Relaxed structures: amorphous SiO2/HfO2 with an oxide layer of 75% Ba and 25% P

Each slab has the added oxide between SiO2 below and HfO2 above. Learned potentials melted, quenched and relaxed it. DFT then relaxed only its middle, for up to 12 steps.

A slab (Ba6Hf24O107P2Si24), relaxed in r2SCAN:
163
Lattice="10.5 0 0 0 10.5 0 0 0 30" pbc="T T F"
O 4.412 6.795 5.331
O 7.144 5.593 5.432
O 6.762 8.245 5.47
O 9.366 8.758 5.479
O 7.743 0.365 5.665
O 1.712 7.989 5.661
Si 6.051 6.814 5.846
O 9.973 4.476 5.913
O 1.966 5.513 5.867
Si 2.872 6.86 6.051
Si 7.913 9.271 6.059
O 7.751 3.126 6.209
Si 8.308 4.665 6.236
O 5.55 1.588 6.34
Si 0.274 8.526 6.299
Si 7.18 1.645 6.54
Si 0.908 4.649 6.772
O 0.64 10.018 6.79
O 3.124 0.401 6.891
O 1.903 3.441 7.295
Si 4.538 0.977 7.458
O 5.881 6.712 7.457
O 10.245 7.582 7.498
O 8.402 5.485 7.633
O 3.268 7.054 7.629
O 7.734 9.245 7.708
Si 1.796 0.036 7.761
O 4.245 4.676 7.833
O 7.498 1.3 8.118
O 0.429 5.288 8.205
Si 4.544 6.226 8.216
Si 3.195 3.532 8.307
Si 9.655 6.299 8.283
O 5.365 10.351 8.309
O 4.045 2.17 8.416
O 1.057 1.199 8.655
Si 6.973 10.341 8.667
O 2.264 9.379 8.806
O 4.758 6.692 9.74
O 2.796 4.011 9.839
O 9.262 6.671 9.806
Si 0.548 1.043 10.178
O 1.153 7.376 10.197
Si 1.877 8.806 10.24
O 7.151 10.07 10.24
O 9.485 1.36 10.273
Si 10.458 6.501 10.89
O 1.06 10.105 10.85
O 1.254 2.213 11.033
O 0.175 4.902 11.005
O 7.553 3.206 11.081
Si 4.097 7.063 11.144
O 3.217 8.453 11.125
Si 8.656 2.178 11.44
Si 3.176 4.138 11.451
O 3.377 5.757 11.699
Si 0.597 3.541 11.787
O 4.23 3.077 11.911
Si 6.998 10.283 11.873
O 5.281 7.386 12.245
O 10.253 7.178 12.327
O 5.563 0.167 12.432
O 8.042 0.971 12.359
O 9.787 2.902 12.483
O 1.921 3.967 12.571
O 7.695 8.972 12.588
Ba 3.004 0.554 12.922
Ba 6.219 2.835 13.226
P 5.434 6.858 13.692
Si 0.069 8.062 13.657
O 0.38 9.603 13.661
O 6.091 5.523 13.816
Si 7.766 8.74 14.186
O 4.039 6.773 14.385
O 6.278 7.933 14.434
O 1.27 7.236 14.455
O 9.114 7.816 14.481
O 3.167 9.175 14.866
Si 2.729 7.677 15.114
O 4.312 1.885 15.166
O 7.723 9.983 15.168
O 1.785 1.697 15.251
Ba 10.146 0.235 15.852
Ba 9.252 5.501 15.913
P 3.057 1.929 16.04
Ba 5.296 9.813 16.259
Ba 5.235 4.978 16.389
O 2.761 7.095 16.608
O 7.617 3.701 16.654
O 3.023 3.274 16.83
O 7.376 6.937 16.778
O 3.235 0.794 17.111
O 9.037 1.658 18.395
O 1.106 5.379 18.448
O 1.152 8.932 18.448
O 6.438 1.736 18.535
O 3.659 5.396 18.533
O 8.92 5.389 18.456
O 3.699 8.868 18.496
O 8.933 8.973 18.453
O 1.372 1.867 18.621
Hf 7.754 3.564 18.591
O 6.404 9.012 18.586
O 6.372 5.248 18.652
Hf 2.517 7.144 18.693
Hf 7.665 7.141 18.663
Hf 2.423 0.001 18.84
Hf 2.339 3.777 18.752
Hf 7.813 0.098 19.027
O 3.956 3.374 19.905
Hf 10.367 1.861 20.041
Hf 10.272 5.396 20.025
Hf 10.32 8.821 20.039
O 3.99 0.289 20.066
O 9.249 3.559 20.119
Hf 5.052 5.353 20.1
Hf 5.065 8.844 20.076
Hf 5.275 1.882 20.159
O 9.19 7.139 20.23
O 3.919 7.126 20.257
O 9.223 0.113 20.438
O 1.229 7.137 20.428
O 1.244 0.068 20.521
O 1.243 3.673 20.507
O 6.407 7.126 20.465
O 6.498 0.109 20.608
O 6.475 3.572 20.553
O 0.077 1.863 22.182
O 5.323 1.864 22.206
O 0.076 5.361 22.182
O 5.322 5.363 22.205
O 0.075 8.862 22.182
O 5.322 8.863 22.206
O 2.605 1.856 22.391
O 7.85 1.865 22.39
O 2.604 5.358 22.389
O 7.849 5.363 22.39
O 2.605 8.858 22.392
O 7.847 8.864 22.392
Hf 1.491 0.107 22.67
Hf 6.735 0.114 22.687
Hf 1.49 3.607 22.667
Hf 6.735 3.613 22.688
Hf 1.49 7.108 22.667
Hf 6.735 7.112 22.688
Hf 4.07 1.857 23.789
Hf 9.327 1.862 23.77
Hf 4.069 5.357 23.787
Hf 9.327 5.361 23.77
Hf 4.071 8.857 23.789
Hf 9.326 8.862 23.77
O 0.118 0.112 24.138
O 0.121 3.609 24.138
O 0.119 7.112 24.137
O 2.922 0.107 24.21
O 5.365 0.111 24.162
O 8.179 0.115 24.205
O 2.922 3.607 24.205
O 5.366 3.611 24.163
O 8.181 3.614 24.206
O 2.922 7.107 24.205
O 5.366 7.109 24.162
O 8.18 7.112 24.204

A slab (Ba6Hf24O107P2Si24), relaxed in r2SCAN:
163
Lattice="10.5 0 0 0 10.5 0 0 0 30" pbc="T T F"
O 4.008 6.889 5.336
O 0.987 2.714 5.473
O 1.86 5.415 5.462
O 1.375 8.033 5.519
O 0.278 0.039 5.666
O 5.607 4.732 5.706
O 6.736 7.254 5.72
Si 2.464 6.873 5.932
O 9.162 8.438 5.874
Si 5.41 6.345 6.03
O 5.872 1.86 6.057
Si 0.933 4.253 6.095
O 9.908 4.815 6.201
Si 0.179 8.973 6.173
Si 1.073 1.298 6.325
O 6.916 9.828 6.319
O 2.594 0.757 6.546
Si 6.163 3.413 6.523
O 7.766 3.491 6.542
Si 7.649 8.38 6.511
Si 6.219 0.589 7.054
Si 8.824 4.387 7.341
O 1.383 4.031 7.625
O 5.21 6.527 7.628
O 2.664 7.051 7.552
O 4.829 0.07 7.75
O 0.377 8.959 7.771
O 0.527 1.597 7.855
Si 3.307 0.58 8.001
O 5.564 3.476 8.024
O 8.032 5.595 8.021
O 7.77 8.082 8.121
O 7.292 1.156 8.166
Si 3.836 6.4 8.479
O 3.392 2.081 8.624
Si 0.557 3.048 8.603
O 9.531 3.603 8.581
O 3.46 4.846 8.602
Si 4.21 3.451 8.887
O 2.446 10.055 8.964
Si 7.904 6.758 9.123
Si 0.647 9.758 9.136
O 9.729 0.117 9.358
Si 8.159 0.667 9.489
O 4.228 6.731 10.01
O 9.248 6.932 10.045
O 1.074 3.03 10.119
O 6.703 6.238 10.069
O 0.692 8.713 10.349
O 7.328 10.009 10.306
O 8.109 1.978 10.407
O 4.849 3.973 10.354
Si 5.315 5.587 10.718
Si 10.062 7.839 11.147
Ba 4.342 9.416 11.085
O 1.251 1.048 11.708
Si 0.805 2.568 11.666
O 8.95 8.678 11.923
Si 7.683 9.671 11.92
Si 8.315 2.087 12.026
O 9.785 2.787 12.134
O 5.394 5.619 12.274
O 0.419 7.062 12.288
O 3.074 7.706 12.41
O 8.244 0.554 12.548
O 6.412 9.021 12.57
O 7.293 2.993 12.81
O 1.64 3.415 12.764
O 3.484 0.406 12.904
Si 1.918 0.389 13.087
Si 1.662 7.865 13.094
O 1.242 9.426 13.171
Ba 4.868 3.273 13.492
Ba 8.544 4.932 13.976
Ba 5.006 7.304 14.121
O 1.369 1.322 14.306
Si 1.494 2.97 14.4
O 1.797 7.25 14.625
O 6.132 5.062 15.024
O 2.853 3.35 15.117
O 0.146 3.561 15.075
O 0.031 8.67 15.727
P 0.883 7.465 15.93
O 0.065 6.176 16.032
O 8.329 4.587 16.573
O 4.421 6.804 16.55
O 5.806 8.901 16.642
O 6.024 2.777 16.936
Hf 10.251 4.309 16.999
Hf 6.345 4.69 16.951
O 1.924 7.682 17.092
Ba 8.483 9.235 17.184
Ba 3.129 1.947 17.323
P 5.351 7.689 17.364
O 1.55 4.909 17.83
O 6.562 6.84 17.814
O 0.539 2.615 17.924
O 8.255 1.151 17.953
O 4.448 4.677 18.079
Hf 3.067 6.078 18.093
O 0.11 10.458 18.235
O 5.208 0.743 18.633
O 10.319 7.64 18.566
Hf 6.684 2.043 18.733
O 4.592 7.835 18.711
Hf 1.189 9.081 18.937
O 9.619 4.378 18.969
Hf 9.854 1.53 19.171
O 6.65 4.093 19.213
O 2.727 10.281 19.395
O 7.895 8.58 19.655
O 2.907 2.975 19.751
Hf 1.218 4.161 19.843
O 2.832 5.577 19.977
O 8.177 2.269 20.198
Hf 4.552 4.188 20.164
Hf 6.271 7.592 20.192
Hf 4.28 0.462 20.327
Hf 9.455 7.46 20.323
Hf 8.395 4.264 20.501
O 7.852 6.19 20.565
O 5.34 2.317 20.718
O 0.302 2.549 20.709
O 0.29 9.121 20.67
O 0.126 5.771 20.81
O 5.358 5.895 20.83
O 5.429 9.36 20.811
O 4.118 0.611 22.441
O 9.368 0.614 22.43
O 4.118 4.11 22.441
O 9.372 4.116 22.427
O 4.114 7.618 22.442
O 9.368 7.625 22.427
O 1.4 0.615 22.633
O 6.646 0.612 22.635
O 1.4 4.113 22.629
O 6.646 4.115 22.628
O 1.397 7.617 22.634
O 6.644 7.615 22.628
Hf 0.285 2.363 22.912
Hf 5.533 2.363 22.922
Hf 0.287 5.864 22.91
Hf 5.532 5.864 22.922
Hf 0.284 9.367 22.915
Hf 5.529 9.364 22.924
Hf 2.87 0.612 24.027
Hf 8.123 0.613 24.018
Hf 2.869 4.11 24.025
Hf 8.122 4.115 24.012
Hf 2.868 7.614 24.028
Hf 8.121 7.616 24.014
O 1.722 2.364 24.448
O 4.166 2.36 24.398
O 6.977 2.368 24.443
O 9.417 2.366 24.383
O 1.724 5.862 24.443
O 4.167 5.863 24.398
O 6.978 5.866 24.441
O 9.419 5.867 24.38
O 1.722 9.365 24.448
O 4.165 9.363 24.403
O 6.976 9.362 24.447
O 9.417 9.367 24.39

A slab (Ba6Hf24O107P2Si24), relaxed in r2SCAN:
163
Lattice="10.5 0 0 0 10.5 0 0 0 30" pbc="T T F"
O 7.545 0.778 5.281
O 10.329 0.141 5.397
O 1.851 8.677 5.509
O 4.796 1.503 5.625
O 2.401 5.958 5.727
O 2.276 0.732 5.775
O 6.737 3.185 5.793
Si 8.825 0.057 6.01
Si 6.364 1.635 6.038
O 4.416 7.71 6.01
O 8.548 8.969 6.005
Si 1.202 10.078 6.103
O 6.147 5.694 6.205
Si 2.773 7.508 6.162
O 2.776 3.269 6.285
Si 3.366 1.736 6.392
O 0.393 4.509 6.741
Si 2.027 4.667 6.695
Si 6.69 4.343 6.906
O 9.346 6.672 6.946
Si 5.548 6.995 6.967
Si 8.456 7.984 7.27
O 8.212 4.478 7.448
O 8.913 0.657 7.542
O 6.854 7.806 7.479
O 6.475 1.238 7.62
Si 9.656 5.201 7.557
O 0.888 9.844 7.693
O 2.497 7.604 7.762
O 3.584 1.217 7.908
O 5.593 3.934 8.048
O 2.55 5.073 8.183
O 4.798 6.534 8.327
Si 7.773 1.135 8.604
O 9.142 8.653 8.575
Si 3.217 6.475 8.673
Si 0.05 9.358 8.995
O 10.115 5.268 9.104
O 8.245 2.498 9.293
Si 3.624 0.883 9.469
Si 5.216 3.532 9.644
O 3.604 9.748 9.736
O 7.296 0.141 9.795
O 0.418 2.811 9.798
O 10.33 0.228 9.882
O 4.844 1.924 9.927
O 1.047 8.481 9.877
O 3.119 7.096 10.147
Si 0.11 4.304 10.333
O 3.971 4.376 10.264
O 2.335 1.277 10.361
Si 2.584 8.606 10.401
Si 0.708 1.416 10.604
O 6.521 3.874 10.588
Si 7.955 3.135 10.756
O 1.431 4.892 11.089
O 9.191 4.087 11.221
Si 7.167 0.355 11.385
Si 3.02 4.641 11.61
O 7.76 1.842 11.777
O 2.448 8.902 11.971
O 5.717 0.025 12.113
O 0.488 1.438 12.171
O 7.901 9.635 12.214
O 3.672 5.948 12.369
O 5.718 7.834 12.378
O 3.017 3.487 12.696
Si 6.422 9.194 12.957
Ba 3.025 1.046 13.19
Si 4.681 6.878 13.261
Si 2.079 8.328 13.493
O 1.215 7.048 13.872
O 3.651 7.988 13.989
Ba 9.572 0.67 14.13
O 1.522 9.65 14.239
O 5.433 6.079 14.401
O 6.558 9.316 14.506
Ba 2.33 4.896 14.977
Ba 7.89 5.386 15.306
O 1.525 2.189 15.555
O 8.508 2.608 15.664
Ba 5.065 8.147 16.329
Ba 0.964 8.195 16.43
O 0.102 0.441 16.732
P 1.446 1.248 16.73
O 9.975 6.14 16.848
O 2.701 0.345 16.852
O 2.978 6.372 16.866
O 6.884 1.212 17.035
P 7.741 2.505 16.976
O 6.923 6.656 17.134
O 6.911 3.758 17.214
O 1.391 1.881 18.192
O 8.732 2.316 18.227
O 4.678 4.538 18.709
O 1.353 4.558 18.677
Hf 6.42 5.733 18.729
Hf 10.222 5.81 18.723
O 1.32 7.15 18.742
O 4.777 7.067 18.738
O 4.799 9.75 18.684
O 4.72 1.765 18.78
Hf 3.053 5.955 18.802
O 8.304 10.038 18.774
Hf 6.391 0.594 18.948
O 1.246 9.881 18.888
Hf 3.101 0.548 19.027
Hf 10.05 0.61 18.952
O 8.36 5 19.01
O 9.799 7.423 20.022
O 6.766 7.345 20.114
O 6.762 2.094 20.197
Hf 4.767 3.255 20.224
Hf 8.358 3.426 20.238
O 10.118 2.094 20.281
Hf 1.331 3.337 20.279
Hf 1.268 8.438 20.288
Hf 4.814 8.384 20.261
Hf 8.265 8.644 20.32
O 2.886 2.034 20.392
O 3.036 7.347 20.48
O 6.483 4.532 20.706
O 3.047 4.569 20.726
O 10.148 4.601 20.744
O 3.109 9.839 20.691
O 6.481 9.866 20.714
O 10.03 9.905 20.735
O 4.8 3.45 22.383
O 1.299 3.45 22.386
O 8.303 3.452 22.381
O 1.292 8.701 22.378
O 4.801 8.7 22.378
O 8.311 8.702 22.378
O 1.299 0.729 22.573
O 4.801 0.725 22.574
O 8.302 0.728 22.57
O 1.298 5.976 22.574
O 4.799 5.975 22.575
O 8.3 5.978 22.57
Hf 3.047 4.861 22.868
Hf 6.55 4.862 22.865
Hf 10.048 4.859 22.866
Hf 3.048 10.114 22.862
Hf 6.553 10.113 22.86
Hf 10.05 10.11 22.863
Hf 1.299 2.195 23.968
Hf 4.801 2.197 23.965
Hf 8.302 2.195 23.963
Hf 1.297 7.448 23.962
Hf 4.8 7.447 23.962
Hf 8.302 7.447 23.961
O 3.05 3.49 24.341
O 6.552 3.489 24.336
O 10.046 3.487 24.34
O 3.046 8.741 24.33
O 6.553 8.74 24.33
O 10.051 8.739 24.341
O 3.05 1.049 24.389
O 6.551 1.048 24.388
O 10.05 1.044 24.391
O 3.048 6.301 24.39
O 6.55 6.3 24.389
O 10.047 6.296 24.39

A slab (Ba6Hf24O107P2Si24), relaxed in r2SCAN:
163
Lattice="10.5 0 0 0 10.5 0 0 0 30" pbc="T T F"
O 3.939 5.173 5.418
O 6.318 6.711 5.395
O 1.421 1.264 5.649
O 8.316 8.392 5.574
O 9.181 1.003 5.715
O 1.202 4.577 5.713
O 3.978 0.631 5.85
O 0.269 9.429 5.85
O 8.992 4.563 5.912
O 10.44 6.802 5.921
O 5.67 9.144 5.882
O 6.534 1.057 6.074
Si 5.37 5.598 6.087
Si 0.126 0.5 6.233
O 6.305 4.277 6.243
Si 6.825 8.054 6.156
Si 2.709 4.539 6.306
Si 9.786 8.22 6.28
Si 10.389 5.257 6.394
Si 5.329 0.082 6.524
Si 2.78 1.459 6.518
O 3.137 3.019 6.603
Si 7.97 1.132 6.797
Si 7.769 4.099 6.902
O 8.038 2.604 7.432
O 4.993 6.322 7.487
O 2.613 5.385 7.69
O 0.086 0.824 7.845
O 7.034 8.044 7.785
O 9.595 8.329 7.895
O 8.042 10.459 7.909
O 2.591 0.856 8.019
O 10.423 5.112 8.029
O 5.168 0.045 8.147
O 7.86 4.992 8.251
Si 3.793 6.082 8.531
Si 8.206 8.943 8.474
Si 1.27 0.757 8.946
Si 9.235 4.966 9.121
O 3.29 7.453 9.221
O 4.566 5.16 9.627
Si 5.157 0.294 9.765
O 1.229 9.866 9.762
O 1.016 2.015 9.904
O 9.11 6.326 9.987
O 9.443 3.676 10.104
O 8.152 9.135 10.076
O 6.617 0.682 10.275
O 4.237 1.517 10.387
O 4.693 9.351 10.465
Si 3.69 8.095 10.646
O 9.142 1.104 10.723
Si 10.163 2.371 10.764
Si 7.931 0.027 10.994
Si 4.62 5.24 11.223
O 0.844 5.755 11.334
Si 10.043 6.604 11.278
Si 1.039 9.288 11.264
O 10.354 8.216 11.465
O 4.308 6.839 11.55
O 2.444 8.508 11.568
O 3.663 3.998 11.651
Si 4.087 2.397 11.774
O 5.952 5.079 12.148
O 0.287 2.509 12.266
O 0.914 10.46 12.33
O 5.59 2.521 12.491
O 8.93 6.28 12.517
O 7.675 10.135 12.507
O 2.893 1.721 12.604
Si 1.307 1.414 12.979
Si 6.33 3.832 13.175
O 7.997 3.988 13.209
Ba 6.653 7.923 13.17
Ba 2.046 6.287 13.428
P 8.762 5.304 13.767
O 10.117 4.984 14.315
O 1.119 1.33 14.534
O 4.504 7.829 14.631
O 5.872 3.877 14.699
O 7.832 6.058 14.684
O 3.068 4.663 14.894
Ba 7.668 1.06 15.484
O 2.177 7.663 15.617
P 3.674 7.798 15.906
Ba 1.006 3.383 16.008
Hf 4.508 4.426 16.068
O 9.037 9.785 16.433
Ba 1.085 9.977 16.386
O 9.093 2.661 16.481
O 4.138 6.495 16.715
O 3.847 9.062 16.781
O 3.634 2.877 16.864
Ba 9.109 6.225 17.365
O 7.63 0.978 18.238
O 0.06 4.12 18.336
O 7.795 4.327 18.333
O 5.203 4.52 18.267
O 0.081 8.364 18.288
O 10.347 0.958 18.441
O 7.888 8.062 18.391
Hf 8.914 9.746 18.419
Hf 8.961 2.702 18.453
O 4.825 0.954 18.642
O 5.355 7.938 18.677
Hf 3.958 2.868 18.874
Hf 4.169 6.269 18.891
Hf 4.071 9.537 18.88
O 2.776 4.804 19.094
O 2.861 7.704 19.334
O 2.211 10.115 19.307
O 2.274 2.461 19.801
Hf 6.514 0.98 20.025
Hf 1.05 4.335 20.014
Hf 6.738 4.482 20.03
Hf 1.014 8.09 19.977
Hf 0.938 0.967 20.101
Hf 6.815 7.919 20.097
O 7.68 2.638 20.232
O 7.672 9.815 20.22
O 7.743 6.17 20.32
O 0.329 6.226 20.4
O 5.166 2.821 20.499
O 10.335 2.714 20.555
O 5.181 6.088 20.558
O 5.107 9.722 20.578
O 10.388 9.713 20.582
O 1.106 0.955 22.207
O 6.357 0.956 22.209
O 1.107 4.465 22.205
O 6.357 4.461 22.209
O 1.108 7.962 22.206
O 6.357 7.962 22.209
O 3.829 0.965 22.402
O 9.079 0.966 22.402
O 3.83 4.465 22.403
O 9.078 4.465 22.401
O 3.829 7.964 22.402
O 9.081 7.963 22.402
Hf 4.944 2.715 22.695
Hf 10.193 2.716 22.692
Hf 4.944 6.216 22.692
Hf 10.195 6.215 22.69
Hf 4.945 9.715 22.692
Hf 10.195 9.715 22.69
Hf 2.359 0.962 23.791
Hf 7.609 0.962 23.793
Hf 2.358 4.464 23.791
Hf 7.609 4.464 23.793
Hf 2.359 7.963 23.791
Hf 7.611 7.963 23.792
O 1.066 2.716 24.161
O 3.507 2.714 24.219
O 6.316 2.714 24.166
O 8.757 2.716 24.219
O 1.065 6.216 24.163
O 3.507 6.214 24.216
O 6.316 6.218 24.165
O 8.758 6.212 24.217
O 1.065 9.714 24.163
O 3.506 9.714 24.215
O 6.317 9.715 24.165
O 8.758 9.713 24.215

A slab (Ba6Hf24O107P2Si24), relaxed in r2SCAN:
163
Lattice="10.5 0 0 0 10.5 0 0 0 30" pbc="T T F"
O 1.486 5.811 5.226
O 1.448 0.438 5.519
O 2.027 2.975 5.482
O 0.643 8.482 5.582
O 9.312 0.175 5.9
O 3.98 1.221 5.897
Si 1.259 4.335 5.939
O 10.128 4.132 5.979
O 6.756 0.891 6.063
Si 1.515 7.2 6.135
O 5.111 9.277 6.143
Si 0.287 9.986 6.142
Si 2.407 1.551 6.215
O 3.102 7.544 6.348
Si 5.26 0.381 6.468
Si 8.188 0.898 6.875
Si 4.492 8.036 7.027
O 8.543 2.497 7.201
Si 9.067 4.085 7.234
O 7.865 5.227 7.155
O 5.612 6.841 7.222
O 1.867 4.511 7.442
O 0.76 6.857 7.541
O 2.063 1.444 7.846
O 0.387 9.993 7.765
Si 6.961 6.324 8.021
O 5.217 0.581 8.068
O 8.077 10.421 8.22
Si 0.943 5.465 8.362
O 10.018 4.666 8.485
O 7.754 7.709 8.454
O 4.125 8.691 8.483
Si 0.948 0.635 8.766
O 10.33 1.73 9.081
Si 7.74 9.169 9.206
Si 4.861 9.972 9.177
O 6.664 5.431 9.396
O 1.642 5.809 9.749
O 8.29 3.348 9.79
O 6.242 9.423 9.832
O 1.367 10.289 10.074
O 4.029 0.267 10.329
Si 9.526 2.421 10.294
O 8.77 9.234 10.445
Si 7.53 4.593 10.498
O 0.095 3.392 11.009
O 8.954 1.267 11.23
Si 2.118 6.416 11.173
O 8.52 5.587 11.326
O 1.237 7.826 11.397
O 2.476 2.318 11.503
O 3.594 6.828 11.488
Si 1.24 9.438 11.461
Si 3.357 0.939 11.651
O 6.726 3.803 11.73
Si 8.897 10.223 11.775
Si 1.342 3.432 12.011
O 1.863 4.987 12.12
O 6.466 6.958 12.29
O 10.448 9.917 12.308
O 2.49 10.17 12.311
Si 7.878 6.365 12.63
O 4.581 1.228 12.661
O 7.809 10.069 12.867
Ba 5.604 9.147 13.057
Ba 4.516 5.268 13.182
Si 7.25 3.565 13.287
O 0.787 2.907 13.439
O 8.97 7.071 13.552
O 8.641 2.849 13.658
O 7.45 5.123 13.792
O 5.953 2.957 14.023
Si 4.742 1.829 14.226
Si 10.047 3.204 14.483
O 3.329 2.355 14.697
Ba 1.232 0.283 14.867
O 10.039 4.724 14.98
O 5.338 0.605 15.089
Hf 8.766 6.214 15.38
O 4.939 8.259 15.55
O 10.291 2.231 15.725
O 4.317 5.29 15.671
O 7.426 7.806 15.739
O 9.974 9.637 16.43
O 10.244 7.136 16.515
P 6.118 8.073 16.483
O 7.53 5.197 16.643
O 5.354 2.672 16.906
Ba 2.942 7.085 16.924
O 3.003 10.49 16.859
Hf 4.97 0.664 17.107
Hf 5.463 4.661 17.089
Ba 2.164 2.946 17.216
P 10.178 8.468 17.318
O 6.328 9.405 17.318
O 5.841 6.915 17.469
Ba 8.298 2.704 17.619
O 0.977 8.559 18.173
O 3.778 4.863 18.295
O 9.085 8.224 18.459
O 9.365 4.941 18.626
O 8.962 0.629 18.796
O 6.35 0.989 18.756
O 3.815 1.21 18.795
O 3.802 8.595 18.766
O 1.117 1.262 18.869
Hf 7.693 6.108 18.864
Hf 2.437 10.173 18.963
O 6.447 4.707 19.056
Hf 7.538 9.79 19.26
O 1.592 3.974 19.733
O 6.758 7.787 19.678
Hf 3.365 4.686 20.19
Hf 10.238 0.978 20.258
Hf 10.36 4.765 20.325
O 1.06 6.497 20.339
Hf 5.032 1.149 20.376
Hf 10.445 8.071 20.387
Hf 4.93 8.253 20.374
O 1.037 9.761 20.471
O 9.459 2.878 20.708
O 8.947 6.439 20.731
O 6.193 9.97 20.718
O 4.039 2.927 20.846
O 3.921 6.519 20.835
O 8.967 9.757 20.842
O 3.706 10.083 20.806
O 5.025 1.179 22.491
O 10.272 1.189 22.479
O 5.029 4.682 22.488
O 10.274 4.686 22.482
O 5.029 8.174 22.494
O 10.277 8.183 22.483
O 2.498 1.174 22.675
O 7.745 1.189 22.682
O 2.499 4.674 22.676
O 7.747 4.691 22.687
O 2.503 8.173 22.681
O 7.747 8.186 22.686
Hf 3.615 2.926 22.968
Hf 8.861 2.939 22.967
Hf 3.617 6.422 22.971
Hf 8.863 6.438 22.971
Hf 3.615 9.925 22.973
Hf 8.86 9.938 22.966
Hf 1.025 1.177 24.063
Hf 6.277 1.184 24.076
Hf 1.026 4.675 24.066
Hf 6.276 4.684 24.078
Hf 1.027 8.175 24.067
Hf 6.278 8.182 24.08
O 4.982 2.934 24.445
O 10.233 2.934 24.439
O 10.231 6.433 24.445
O 10.229 9.938 24.437
O 2.174 2.923 24.489
O 7.425 2.936 24.498
O 2.172 6.422 24.49
O 4.979 6.426 24.453
O 7.425 6.438 24.504
O 2.17 9.924 24.49
O 4.979 9.931 24.452
O 7.422 9.936 24.495

A slab (Ba6Hf24O107P2Si24), relaxed in r2SCAN:
163
Lattice="10.5 0 0 0 10.5 0 0 0 30" pbc="T T F"
O 3.78 10.468 5.222
O 1.109 0.936 5.301
O 9.047 0.356 5.511
O 6.567 9.819 5.481
O 8.426 7.992 5.639
Si 2.573 0.771 5.981
Si 8.095 9.594 6.013
Si 10.237 1.318 6.136
O 10.096 2.97 6.146
O 6.473 6.124 6.138
Si 5.128 10.182 6.146
O 3.135 2.263 6.32
O 8.878 5.301 6.385
Si 7.968 6.648 6.495
O 5.051 3.951 6.665
O 5.435 1.147 6.828
O 4.681 8.892 7.031
Si 4.541 2.48 7.116
Si 9.962 4.317 7.108
Si 5.628 5.337 7.288
O 0.673 5.413 7.387
O 2.347 10.496 7.417
O 8.275 9.634 7.625
O 10.433 0.871 7.69
O 2.32 7.533 7.806
O 4.578 6.407 7.896
Si 3.906 7.888 8.045
O 7.896 7.128 8.064
Si 0.96 6.769 8.281
O 10.276 7.886 8.269
Si 1.273 0.52 8.521
O 6.603 4.826 8.487
O 9.624 3.639 8.555
Si 8.754 8.41 8.577
O 4.354 2.448 8.722
O 1.878 1.82 9.27
O 3.953 8.467 9.552
O 0.931 9.988 9.708
O 1.187 6.142 9.806
Si 3.217 2.5 9.875
Si 9.26 3.811 10.087
Si 6.81 5.345 10.066
O 8.522 8.73 10.071
O 2.737 3.991 10.336
O 8.366 2.516 10.427
O 8.416 5.159 10.362
O 6.489 6.897 10.485
Si 1.459 4.887 10.817
O 0.123 3.946 10.951
O 3.842 1.622 11.092
O 6.03 4.464 11.169
Si 3.814 8.467 11.163
Si 1.095 9.925 11.323
O 8.461 0.175 11.611
Si 8.868 9.139 11.569
O 2.611 9.465 11.645
Si 7.954 1.678 11.732
O 5.295 8.853 11.727
O 3.439 7.024 11.79
Si 6.413 7.672 11.94
O 10.446 8.882 11.852
O 6.386 1.712 11.99
O 0.742 0.826 12.054
Si 4.816 1.741 12.381
O 1.628 5.355 12.375
O 7.863 8.256 12.445
O 8.934 2.268 12.906
Hf 5.634 4.753 13.127
Si 2.715 6.376 13.123
O 6.037 6.703 13.134
O 4.46 3.078 13.161
Si 10.346 1.425 13.301
O 4.545 0.52 13.439
O 3.819 5.478 13.934
O 0.695 2.543 14.014
O 1.983 7.327 14.149
O 9.789 0.182 14.186
Ba 9.626 4.602 14.16
O 6.993 4.272 14.407
O 6.651 0.202 14.813
P 5.103 0.307 14.926
Ba 2.796 3.298 15.211
Ba 1.626 9.441 15.443
O 4.439 9.537 15.385
O 4.731 1.532 15.748
Hf 8.462 0.187 15.76
Ba 4.486 7.001 16.279
O 8.628 8.901 16.359
O 0.27 3.561 16.506
O 10.245 1.05 16.579
Ba 6.274 3.498 16.912
O 3.716 4.551 17.25
O 7.686 1.245 17.314
P 0.388 2.259 17.251
O 2.483 8.254 17.389
O 1.876 1.85 17.501
O 6.773 6.69 17.517
Hf 8.067 8.002 18.075
O 10.157 2.437 18.657
O 4.547 2.621 18.84
O 9.312 6.669 18.794
O 4.285 9.948 18.889
O 9.196 9.934 19.007
Hf 3.116 1.143 19.136
O 3.792 6.458 19.134
Hf 8.319 1.308 19.203
Hf 3.24 4.549 19.152
Hf 2.946 8.288 19.255
O 7.265 3.175 19.477
O 6.821 8.613 19.557
O 1.265 4.926 19.721
O 1.741 10.293 19.658
O 2.21 2.66 20.125
O 1.23 7.897 20.204
Ba 6.421 6.148 20.262
Hf 10.425 6.364 20.37
O 6.84 0.852 20.458
Hf 5.649 2.63 20.523
Hf 0.359 3.102 20.54
Hf 0.02 9.67 20.477
Hf 5.524 9.75 20.493
O 4.519 4.366 20.837
O 9.757 1.227 20.904
O 4.275 1.051 20.969
O 9.531 4.585 21.021
O 4.267 8.275 21.018
O 9.389 8.063 21.083
O 0.267 2.839 22.642
O 5.52 2.839 22.647
O 0.27 6.335 22.64
O 5.519 6.341 22.648
O 0.269 9.836 22.642
O 5.523 9.836 22.646
O 2.995 2.842 22.844
O 8.24 2.84 22.835
O 2.993 6.343 22.842
O 8.243 6.343 22.835
O 2.992 9.844 22.844
O 8.244 9.84 22.836
Hf 4.108 1.092 23.135
Hf 9.358 1.092 23.123
Hf 4.109 4.593 23.132
Hf 9.357 4.591 23.122
Hf 4.107 8.094 23.134
Hf 9.359 8.091 23.122
Hf 1.521 2.841 24.228
Hf 6.774 2.839 24.23
Hf 1.521 6.339 24.228
Hf 6.776 6.341 24.229
Hf 1.519 9.84 24.229
Hf 6.777 9.838 24.23
O 0.228 1.091 24.597
O 5.482 1.09 24.604
O 0.228 4.591 24.596
O 5.481 4.593 24.605
O 7.922 4.591 24.648
O 0.227 8.091 24.597
O 5.481 8.096 24.604
O 2.668 1.092 24.659
O 7.924 1.09 24.651
O 2.669 4.591 24.656
O 2.667 8.091 24.657
O 7.924 8.089 24.652
